Tetragonal Zr4AgCu from first principles

Zr4AgCu was built from Zr4PtCu (I422; itself a constructed crystal) by replacing Pt by Ag.

How was it computed?
Structure relaxed by r2SCAN in our DFT code. Relaxed separately: PBEsol (our DFT code).

Computing times, on virtual CPUs of a shared AMD EPYC server
Method | k-points | One run
r2SCAN (our DFT code) | 9×9×9 | 1.9 min on 1 CPU
PBEsol (our DFT code) | 9×9×9 | 48 s on 1 CPU
One run is the wall time to compute the 6-atom cell from scratch, at fixed geometry with those k-points, plus any analysis of its bands, orbitals and charges, which differs between methods.

The plasma energy is the unscreened one, from the bands' slopes on the Fermi surface, which was sampled on a fine grid of its own, and not on the k-mesh. It is not the plasmon's energy, which is shifted by transitions between bands. Among metals that have been measured, Drude fits to optical data mostly come within 10% of such values for simple and noble metals. They are up to about 40% lower for transition metals and their compounds, and lower still for strongly correlated ones. The mean over directions is a root mean square. The product ρλ of resistivity and mean free path follows from the Fermi surface alone, which was sampled on a fine grid of its own, and not on the k-mesh. It assumes one mean free path λ for all electrons, and gives neither ρ nor λ by itself. The smaller it is, the less resistivity a thin film's or wire's surfaces add. As a guide to real films it is rough: among metals that have been measured, fits to resistivity against thickness match it for some, and are larger for most, at times tenfold. The mean over directions is a harmonic one.

Where are the atoms?
data_Zr4AgCu
_symmetry_space_group_name_H-M 'I422'
_symmetry_Int_Tables_number 97
_cell_length_a 6.864
_cell_length_b 6.864
_cell_length_c 5.141
_cell_angle_alpha 90
_cell_angle_beta 90
_cell_angle_gamma 90
loop_
_atom_site_label
_atom_site_fract_x
_atom_site_fract_y
_atom_site_fract_z
Cu1 0 0 0.5
Zr1 0.3458 0.1542 0.25
Ag1 0 0 0

What is known of its stability?
At 0 K, PBEsol in the program VASP finds no imaginary vibration at the zone centre.

What does the calculation predict?
Method | Formation energy (eV/atom) | Volume per atom (Å³) | Drude plasma energy (mean over directions), in eV | Resistivity times mean free path, ρλ (mean over directions), in 10⁻¹⁶ Ω m²
r2SCAN | −0.036 | 20.18 | 3.31 | 12.0
PBEsol | −0.060 | 19.51 | 3.42 | 10.9

It has no band gap in r2SCAN, and the states at the Fermi level are mainly Zr d.